Relaxed structures from a DFT study of MoN(CO) adsorbed on Mo/N-terminated β-Mo2N(001)

They can include metastable forms and reference structures, such as a clean host or a free molecule. Learned potentials proposed many of the starting structures, and made any amorphous part.

A slab (CMo73N37O), relaxed in rev-vdW-DF2 with the first 72 atoms held:
112
Lattice="12.0037 0 0 -3.0009 9.0027 0 0 0 27.5" pbc="T T F"
Mo 1.511 1.5 6
Mo 7.512 1.5 6
Mo -1.49 4.501 6
Mo 4.511 4.501 6
Mo 1.51 7.502 6
Mo 7.512 7.502 6
N 0.01 0 6.094
N 6.012 0 6.094
N 3.011 3.001 6.094
N 9.013 3.001 6.094
N 0.01 6.002 6.094
N 6.012 6.002 6.094
Mo 4.511 1.5 6.189
Mo 10.513 1.5 6.189
Mo 1.511 4.501 6.189
Mo 7.512 4.501 6.189
Mo -1.49 7.502 6.189
Mo 4.511 7.502 6.189
Mo 3.011 0 7.997
Mo 9.013 0 7.997
Mo 0.01 3.001 7.997
Mo 6.012 3.001 7.997
Mo 3.011 6.002 7.997
Mo 9.013 6.002 7.997
N 1.511 1.5 8.091
N 7.512 1.5 8.091
N -1.49 4.501 8.091
N 4.511 4.501 8.091
N 1.51 7.502 8.091
N 7.512 7.502 8.091
Mo 0.01 0 8.185
Mo 6.012 0 8.185
Mo 3.011 3.001 8.185
Mo 9.013 3.001 8.185
Mo 0.01 6.002 8.185
Mo 6.012 6.002 8.185
Mo 4.511 1.5 9.993
Mo 10.513 1.5 9.993
Mo 1.511 4.501 9.993
Mo 7.512 4.501 9.993
Mo -1.49 7.502 9.993
Mo 4.511 7.502 9.993
N 3.011 0 10.088
N 9.013 0 10.088
N 0.01 3.001 10.088
N 6.012 3.001 10.088
N 3.011 6.002 10.088
N 9.013 6.002 10.088
Mo 1.511 1.5 10.182
Mo 7.512 1.5 10.182
Mo -1.49 4.501 10.182
Mo 4.511 4.501 10.182
Mo 1.51 7.502 10.182
Mo 7.512 7.502 10.182
Mo 0.01 0 11.99
Mo 6.012 0 11.99
Mo 3.011 3.001 11.99
Mo 9.013 3.001 11.99
Mo 0.01 6.002 11.99
Mo 6.012 6.002 11.99
N 4.511 1.5 12.084
N 10.513 1.5 12.084
N 1.511 4.501 12.084
N 7.512 4.501 12.084
N -1.49 7.502 12.084
N 4.511 7.502 12.084
Mo 3.011 0 12.178
Mo 9.013 0 12.178
Mo 0.01 3.001 12.178
Mo 6.012 3.001 12.178
Mo 3.011 6.002 12.178
Mo 9.013 6.002 12.178
N 9.001 2.993 14.047
N 0.016 5.987 14.048
N 5.99 6.034 14.045
N 6.004 0.008 14.066
Mo 1.537 1.424 14.142
N 3.019 3.004 14.057
Mo -1.481 4.457 14.149
Mo 7.508 7.524 14.1
N -2.981 8.998 14.067
Mo 7.554 1.465 14.178
Mo 10.473 1.489 14.234
Mo 4.514 4.513 14.16
Mo 1.584 4.579 14.219
Mo 7.502 4.557 14.222
Mo 1.522 7.479 14.161
Mo 4.479 1.484 14.259
Mo -1.486 7.51 14.26
Mo 4.463 7.477 14.255
Mo 0.111 3.033 15.992
Mo 2.991 3.012 16.047
Mo 5.992 3.007 15.979
Mo -0.017 6.025 16.04
Mo 3.026 6.011 15.993
Mo 5.97 5.953 16.042
Mo 9.024 5.967 15.971
Mo 0.03 8.997 15.996
Mo 5.986 0.005 16.06
Mo 9.133 0.06 16.127
Mo 11.908 0.12 16.138
Mo 8.767 3.065 16.091
N 7.524 7.381 16.169
N 1.593 1.454 16.313
N -1.494 4.481 16.278
N 4.481 4.483 16.35
N 1.517 7.47 16.343
N 7.42 1.466 16.354
N 10.509 0.48 17.646
Mo 10.572 2.319 17.733
C -0.418 3.301 19.231
O 0.228 3.745 20.083

A slab (CMo73N37O), relaxed in rev-vdW-DF2 with the first 72 atoms held:
112
Lattice="12.0037 0 0 -3.0009 9.0027 0 0 0 27.5" pbc="T T F"
Mo 1.511 1.5 6
Mo 7.512 1.5 6
Mo -1.49 4.501 6
Mo 4.511 4.501 6
Mo 1.51 7.502 6
Mo 7.512 7.502 6
N 0.01 0 6.094
N 6.012 0 6.094
N 3.011 3.001 6.094
N 9.013 3.001 6.094
N 0.01 6.002 6.094
N 6.012 6.002 6.094
Mo 4.511 1.5 6.189
Mo 10.513 1.5 6.189
Mo 1.511 4.501 6.189
Mo 7.512 4.501 6.189
Mo -1.49 7.502 6.189
Mo 4.511 7.502 6.189
Mo 3.011 0 7.997
Mo 9.013 0 7.997
Mo 0.01 3.001 7.997
Mo 6.012 3.001 7.997
Mo 3.011 6.002 7.997
Mo 9.013 6.002 7.997
N 1.511 1.5 8.091
N 7.512 1.5 8.091
N -1.49 4.501 8.091
N 4.511 4.501 8.091
N 1.51 7.502 8.091
N 7.512 7.502 8.091
Mo 0.01 0 8.185
Mo 6.012 0 8.185
Mo 3.011 3.001 8.185
Mo 9.013 3.001 8.185
Mo 0.01 6.002 8.185
Mo 6.012 6.002 8.185
Mo 4.511 1.5 9.993
Mo 10.513 1.5 9.993
Mo 1.511 4.501 9.993
Mo 7.512 4.501 9.993
Mo -1.49 7.502 9.993
Mo 4.511 7.502 9.993
N 3.011 0 10.088
N 9.013 0 10.088
N 0.01 3.001 10.088
N 6.012 3.001 10.088
N 3.011 6.002 10.088
N 9.013 6.002 10.088
Mo 1.511 1.5 10.182
Mo 7.512 1.5 10.182
Mo -1.49 4.501 10.182
Mo 4.511 4.501 10.182
Mo 1.51 7.502 10.182
Mo 7.512 7.502 10.182
Mo 0.01 0 11.99
Mo 6.012 0 11.99
Mo 3.011 3.001 11.99
Mo 9.013 3.001 11.99
Mo 0.01 6.002 11.99
Mo 6.012 6.002 11.99
N 4.511 1.5 12.084
N 10.513 1.5 12.084
N 1.511 4.501 12.084
N 7.512 4.501 12.084
N -1.49 7.502 12.084
N 4.511 7.502 12.084
Mo 3.011 0 12.178
Mo 9.013 0 12.178
Mo 0.01 3.001 12.178
Mo 6.012 3.001 12.178
Mo 3.011 6.002 12.178
Mo 9.013 6.002 12.178
Mo 7.494 1.528 13.998
N 3.011 3.004 14.047
N 0.031 6.014 14.05
N 6.025 6 14.044
N 9.033 2.989 14.08
Mo -1.482 4.5 14.106
Mo 4.438 4.561 14.08
N -2.973 8.986 14.063
N 3.027 8.992 14.057
Mo 1.526 1.496 14.162
Mo 4.493 1.453 14.224
Mo 7.577 4.508 14.244
Mo 1.51 7.537 14.177
Mo 4.486 7.458 14.25
Mo 7.563 7.451 14.17
Mo 10.546 1.544 14.26
Mo 1.521 4.498 14.259
Mo -1.506 7.475 14.261
Mo 6.078 8.912 15.91
Mo 3.064 0.08 16.046
Mo -0.005 2.991 15.965
Mo 5.921 3.04 16.008
Mo 0.029 5.997 16.039
Mo 3.038 6.021 15.999
Mo 6.029 5.989 16.025
Mo 9.038 5.987 15.977
Mo 8.971 8.981 16.047
N 7.647 1.285 16.053
Mo 3.048 2.882 16.075
Mo 2.92 8.953 16.115
N 1.431 1.488 16.292
Mo 9.079 3.086 16.334
N -1.441 4.528 16.307
N 4.465 4.535 16.263
N 1.47 7.433 16.369
N 7.566 7.408 16.383
C 4.997 1.429 17.657
O 3.697 1.474 17.732
Mo 6.934 1.905 17.837
N 8.63 2.886 18.085

A slab (CMo73N37O), relaxed in rev-vdW-DF2 with the first 72 atoms held:
112
Lattice="12.0037 0 0 -3.0009 9.0027 0 0 0 27.5" pbc="T T F"
Mo 1.511 1.5 6
Mo 7.512 1.5 6
Mo -1.49 4.501 6
Mo 4.511 4.501 6
Mo 1.51 7.502 6
Mo 7.512 7.502 6
N 0.01 0 6.094
N 6.012 0 6.094
N 3.011 3.001 6.094
N 9.013 3.001 6.094
N 0.01 6.002 6.094
N 6.012 6.002 6.094
Mo 4.511 1.5 6.189
Mo 10.513 1.5 6.189
Mo 1.511 4.501 6.189
Mo 7.512 4.501 6.189
Mo -1.49 7.502 6.189
Mo 4.511 7.502 6.189
Mo 3.011 0 7.997
Mo 9.013 0 7.997
Mo 0.01 3.001 7.997
Mo 6.012 3.001 7.997
Mo 3.011 6.002 7.997
Mo 9.013 6.002 7.997
N 1.511 1.5 8.091
N 7.512 1.5 8.091
N -1.49 4.501 8.091
N 4.511 4.501 8.091
N 1.51 7.502 8.091
N 7.512 7.502 8.091
Mo 0.01 0 8.185
Mo 6.012 0 8.185
Mo 3.011 3.001 8.185
Mo 9.013 3.001 8.185
Mo 0.01 6.002 8.185
Mo 6.012 6.002 8.185
Mo 4.511 1.5 9.993
Mo 10.513 1.5 9.993
Mo 1.511 4.501 9.993
Mo 7.512 4.501 9.993
Mo -1.49 7.502 9.993
Mo 4.511 7.502 9.993
N 3.011 0 10.088
N 9.013 0 10.088
N 0.01 3.001 10.088
N 6.012 3.001 10.088
N 3.011 6.002 10.088
N 9.013 6.002 10.088
Mo 1.511 1.5 10.182
Mo 7.512 1.5 10.182
Mo -1.49 4.501 10.182
Mo 4.511 4.501 10.182
Mo 1.51 7.502 10.182
Mo 7.512 7.502 10.182
Mo 0.01 0 11.99
Mo 6.012 0 11.99
Mo 3.011 3.001 11.99
Mo 9.013 3.001 11.99
Mo 0.01 6.002 11.99
Mo 6.012 6.002 11.99
N 4.511 1.5 12.084
N 10.513 1.5 12.084
N 1.511 4.501 12.084
N 7.512 4.501 12.084
N -1.49 7.502 12.084
N 4.511 7.502 12.084
Mo 3.011 0 12.178
Mo 9.013 0 12.178
Mo 0.01 3.001 12.178
Mo 6.012 3.001 12.178
Mo 3.011 6.002 12.178
Mo 9.013 6.002 12.178
Mo 1.521 7.474 13.838
N 3 3.009 14.03
N 6.011 6.008 14.047
N 0.001 0.019 14.065
Mo 1.502 1.541 14.14
N 9 2.995 14.065
Mo 4.562 4.43 14.087
Mo -1.491 4.503 14.15
N -0.017 6.028 14.064
N 2.977 8.992 14.108
Mo 7.511 1.468 14.174
Mo 1.455 4.479 14.25
Mo 7.51 7.511 14.173
Mo 4.554 7.591 14.243
Mo 4.49 1.535 14.275
Mo 10.506 1.506 14.279
Mo 7.489 4.5 14.263
Mo -1.539 7.47 14.255
N 1.459 7.49 15.838
Mo 9.022 0.011 16.003
Mo -0.027 3.004 15.983
Mo 6.026 3.017 15.986
Mo 3.069 6.013 15.973
Mo 9.026 6.019 15.991
Mo 5.982 6.063 16.035
Mo 8.962 3.022 16.054
Mo 2.912 3.147 16.102
Mo -0.083 5.961 16.105
Mo -2.971 8.982 16.059
Mo 3.122 0.127 16.237
Mo 5.969 0.114 16.174
N 4.583 4.478 16.238
N 1.481 1.536 16.299
N 7.544 1.503 16.372
N 10.447 4.472 16.367
N 7.518 7.506 16.351
N 4.44 0.14 17.657
Mo 1.676 7.106 17.777
C 2.129 5.122 17.881
O 2.314 3.905 18.091

A slab (CMo73N37O), relaxed in rev-vdW-DF2 with the first 72 atoms held:
112
Lattice="12.0037 0 0 -3.0009 9.0027 0 0 0 27.5" pbc="T T F"
Mo 1.511 1.5 6
Mo 7.512 1.5 6
Mo -1.49 4.501 6
Mo 4.511 4.501 6
Mo 1.51 7.502 6
Mo 7.512 7.502 6
N 0.01 0 6.094
N 6.012 0 6.094
N 3.011 3.001 6.094
N 9.013 3.001 6.094
N 0.01 6.002 6.094
N 6.012 6.002 6.094
Mo 4.511 1.5 6.189
Mo 10.513 1.5 6.189
Mo 1.511 4.501 6.189
Mo 7.512 4.501 6.189
Mo -1.49 7.502 6.189
Mo 4.511 7.502 6.189
Mo 3.011 0 7.997
Mo 9.013 0 7.997
Mo 0.01 3.001 7.997
Mo 6.012 3.001 7.997
Mo 3.011 6.002 7.997
Mo 9.013 6.002 7.997
N 1.511 1.5 8.091
N 7.512 1.5 8.091
N -1.49 4.501 8.091
N 4.511 4.501 8.091
N 1.51 7.502 8.091
N 7.512 7.502 8.091
Mo 0.01 0 8.185
Mo 6.012 0 8.185
Mo 3.011 3.001 8.185
Mo 9.013 3.001 8.185
Mo 0.01 6.002 8.185
Mo 6.012 6.002 8.185
Mo 4.511 1.5 9.993
Mo 10.513 1.5 9.993
Mo 1.511 4.501 9.993
Mo 7.512 4.501 9.993
Mo -1.49 7.502 9.993
Mo 4.511 7.502 9.993
N 3.011 0 10.088
N 9.013 0 10.088
N 0.01 3.001 10.088
N 6.012 3.001 10.088
N 3.011 6.002 10.088
N 9.013 6.002 10.088
Mo 1.511 1.5 10.182
Mo 7.512 1.5 10.182
Mo -1.49 4.501 10.182
Mo 4.511 4.501 10.182
Mo 1.51 7.502 10.182
Mo 7.512 7.502 10.182
Mo 0.01 0 11.99
Mo 6.012 0 11.99
Mo 3.011 3.001 11.99
Mo 9.013 3.001 11.99
Mo 0.01 6.002 11.99
Mo 6.012 6.002 11.99
N 4.511 1.5 12.084
N 10.513 1.5 12.084
N 1.511 4.501 12.084
N 7.512 4.501 12.084
N -1.49 7.502 12.084
N 4.511 7.502 12.084
Mo 3.011 0 12.178
Mo 9.013 0 12.178
Mo 0.01 3.001 12.178
Mo 6.012 3.001 12.178
Mo 3.011 6.002 12.178
Mo 9.013 6.002 12.178
N 0.025 0.014 14.047
N 3.01 3.005 14.033
Mo 4.497 4.523 14.023
N 0.001 6.001 14.038
N 3.018 9.001 14.042
N 9.027 2.984 14.068
N 6.025 5.994 14.084
Mo 7.519 7.496 14.11
Mo 1.448 7.566 14.063
Mo 7.565 1.45 14.171
Mo 1.512 1.532 14.167
Mo 4.5 1.47 14.233
Mo -1.476 4.478 14.178
Mo 1.479 4.475 14.248
Mo 10.512 1.49 14.273
Mo 7.53 4.537 14.263
Mo -1.493 7.513 14.256
Mo 4.562 7.507 14.251
Mo 6.085 2.912 15.917
Mo 3.037 0.02 15.99
Mo -0.042 6.036 16.024
Mo 2.888 6.023 16.024
Mo 8.994 5.987 15.974
Mo -2.991 8.989 16.041
Mo 3.014 9.001 16.023
Mo 6.04 8.98 15.983
Mo 2.951 2.958 16.095
Mo 8.993 3.004 16.054
Mo 0.086 3.074 16.08
N 4.64 4.274 16.092
N 1.484 1.418 16.33
N 10.493 4.51 16.33
N 1.472 7.536 16.279
N 7.54 7.496 16.297
N 7.582 1.419 16.375
Mo 6.004 6.065 16.389
C 1.929 3.996 17.874
Mo 3.789 4.845 17.855
O 0.741 3.706 18.121
N 5.533 5.867 18.099

A slab (CMo73N37O), relaxed in rev-vdW-DF2 with the first 72 atoms held:
112
Lattice="12.0037 0 0 -3.0009 9.0027 0 0 0 27.5" pbc="T T F"
Mo 1.511 1.5 6
Mo 7.512 1.5 6
Mo -1.49 4.501 6
Mo 4.511 4.501 6
Mo 1.51 7.502 6
Mo 7.512 7.502 6
N 0.01 0 6.094
N 6.012 0 6.094
N 3.011 3.001 6.094
N 9.013 3.001 6.094
N 0.01 6.002 6.094
N 6.012 6.002 6.094
Mo 4.511 1.5 6.189
Mo 10.513 1.5 6.189
Mo 1.511 4.501 6.189
Mo 7.512 4.501 6.189
Mo -1.49 7.502 6.189
Mo 4.511 7.502 6.189
Mo 3.011 0 7.997
Mo 9.013 0 7.997
Mo 0.01 3.001 7.997
Mo 6.012 3.001 7.997
Mo 3.011 6.002 7.997
Mo 9.013 6.002 7.997
N 1.511 1.5 8.091
N 7.512 1.5 8.091
N -1.49 4.501 8.091
N 4.511 4.501 8.091
N 1.51 7.502 8.091
N 7.512 7.502 8.091
Mo 0.01 0 8.185
Mo 6.012 0 8.185
Mo 3.011 3.001 8.185
Mo 9.013 3.001 8.185
Mo 0.01 6.002 8.185
Mo 6.012 6.002 8.185
Mo 4.511 1.5 9.993
Mo 10.513 1.5 9.993
Mo 1.511 4.501 9.993
Mo 7.512 4.501 9.993
Mo -1.49 7.502 9.993
Mo 4.511 7.502 9.993
N 3.011 0 10.088
N 9.013 0 10.088
N 0.01 3.001 10.088
N 6.012 3.001 10.088
N 3.011 6.002 10.088
N 9.013 6.002 10.088
Mo 1.511 1.5 10.182
Mo 7.512 1.5 10.182
Mo -1.49 4.501 10.182
Mo 4.511 4.501 10.182
Mo 1.51 7.502 10.182
Mo 7.512 7.502 10.182
Mo 0.01 0 11.99
Mo 6.012 0 11.99
Mo 3.011 3.001 11.99
Mo 9.013 3.001 11.99
Mo 0.01 6.002 11.99
Mo 6.012 6.002 11.99
N 4.511 1.5 12.084
N 10.513 1.5 12.084
N 1.511 4.501 12.084
N 7.512 4.501 12.084
N -1.49 7.502 12.084
N 4.511 7.502 12.084
Mo 3.011 0 12.178
Mo 9.013 0 12.178
Mo 0.01 3.001 12.178
Mo 6.012 3.001 12.178
Mo 3.011 6.002 12.178
Mo 9.013 6.002 12.178
N 3.018 3.012 14.047
N 0.011 0.009 14.051
Mo 7.506 1.494 14.111
N 9.002 3 14.05
N -0.014 6.014 14.054
N 6.018 5.997 14.065
Mo 1.562 7.498 14.134
N 3.011 8.996 14.064
Mo 1.536 1.504 14.151
Mo 4.519 1.538 14.233
Mo 4.564 4.447 14.178
Mo 1.463 4.52 14.22
Mo 10.506 4.489 14.163
Mo -1.572 7.439 14.222
Mo 7.538 7.487 14.162
Mo 10.498 1.494 14.262
Mo 7.543 4.539 14.255
Mo 4.51 7.516 14.256
Mo 11.982 0.022 16.046
Mo 0.02 2.994 15.99
Mo 9.045 3.051 16.047
Mo -0.002 5.997 16.044
Mo 3.007 6.023 15.993
Mo 9.01 5.993 15.99
Mo -0.031 8.919 16.004
Mo 6.033 8.97 15.974
Mo 5.899 0.115 16.14
Mo 5.955 2.876 16.126
Mo 2.964 3.244 16.086
Mo 5.989 6.036 16.058
N 7.644 1.475 16.185
N 1.498 1.529 16.273
N -1.474 4.521 16.346
N 1.529 7.434 16.305
N 7.542 7.484 16.345
N 4.562 4.575 16.365
Mo 3.694 1.445 17.75
N 5.532 1.495 17.652
C 2.717 0.379 19.211
O -0.713 8.697 20.041

A slab (CMo73N37O), relaxed in rev-vdW-DF2 with the first 72 atoms held:
112
Lattice="12.0037 0 0 -3.0009 9.0027 0 0 0 27.5" pbc="T T F"
Mo 1.511 1.5 6
Mo 7.512 1.5 6
Mo -1.49 4.501 6
Mo 4.511 4.501 6
Mo 1.51 7.502 6
Mo 7.512 7.502 6
N 0.01 0 6.094
N 6.012 0 6.094
N 3.011 3.001 6.094
N 9.013 3.001 6.094
N 0.01 6.002 6.094
N 6.012 6.002 6.094
Mo 4.511 1.5 6.189
Mo 10.513 1.5 6.189
Mo 1.511 4.501 6.189
Mo 7.512 4.501 6.189
Mo -1.49 7.502 6.189
Mo 4.511 7.502 6.189
Mo 3.011 0 7.997
Mo 9.013 0 7.997
Mo 0.01 3.001 7.997
Mo 6.012 3.001 7.997
Mo 3.011 6.002 7.997
Mo 9.013 6.002 7.997
N 1.511 1.5 8.091
N 7.512 1.5 8.091
N -1.49 4.501 8.091
N 4.511 4.501 8.091
N 1.51 7.502 8.091
N 7.512 7.502 8.091
Mo 0.01 0 8.185
Mo 6.012 0 8.185
Mo 3.011 3.001 8.185
Mo 9.013 3.001 8.185
Mo 0.01 6.002 8.185
Mo 6.012 6.002 8.185
Mo 4.511 1.5 9.993
Mo 10.513 1.5 9.993
Mo 1.511 4.501 9.993
Mo 7.512 4.501 9.993
Mo -1.49 7.502 9.993
Mo 4.511 7.502 9.993
N 3.011 0 10.088
N 9.013 0 10.088
N 0.01 3.001 10.088
N 6.012 3.001 10.088
N 3.011 6.002 10.088
N 9.013 6.002 10.088
Mo 1.511 1.5 10.182
Mo 7.512 1.5 10.182
Mo -1.49 4.501 10.182
Mo 4.511 4.501 10.182
Mo 1.51 7.502 10.182
Mo 7.512 7.502 10.182
Mo 0.01 0 11.99
Mo 6.012 0 11.99
Mo 3.011 3.001 11.99
Mo 9.013 3.001 11.99
Mo 0.01 6.002 11.99
Mo 6.012 6.002 11.99
N 4.511 1.5 12.084
N 10.513 1.5 12.084
N 1.511 4.501 12.084
N 7.512 4.501 12.084
N -1.49 7.502 12.084
N 4.511 7.502 12.084
Mo 3.011 0 12.178
Mo 9.013 0 12.178
Mo 0.01 3.001 12.178
Mo 6.012 3.001 12.178
Mo 3.011 6.002 12.178
Mo 9.013 6.002 12.178
N 11.999 0.009 14.044
N 3.019 2.973 14.049
N 8.996 3.016 14.049
N 0.021 5.986 14.042
Mo 1.469 1.508 14.123
Mo -1.476 4.517 14.13
N 6.007 6.001 14.053
Mo 1.525 7.454 14.123
Mo 7.518 7.525 14.137
N 3.005 8.994 14.055
Mo 7.496 1.51 14.158
Mo 4.596 1.57 14.233
Mo 4.523 4.486 14.153
Mo -1.524 7.471 14.225
Mo 10.52 1.522 14.259
Mo 1.513 4.481 14.254
Mo 7.46 4.459 14.251
Mo 4.507 7.5 14.26
Mo 6.036 0.013 16.049
Mo 9.011 0.006 15.976
Mo 0 3.012 15.981
Mo 3.024 3.02 16.038
Mo 6.021 3.003 15.982
Mo 9.028 2.96 16.037
Mo 3.024 5.983 15.983
Mo 5.981 6.006 16.044
Mo 9.002 6.005 16.116
Mo -0.097 6.111 16.114
Mo -2.878 8.905 16.116
Mo 3.071 0.05 16.176
N 1.468 1.57 16.227
N 1.593 7.434 16.226
N 7.509 1.513 16.349
N -1.487 4.462 16.26
N 4.537 4.48 16.346
N 7.446 7.542 16.263
Mo -1.523 7.471 17.991
C 3.137 0.109 18.096
N 9.224 6.223 18.06
O -0.174 8.804 19.238
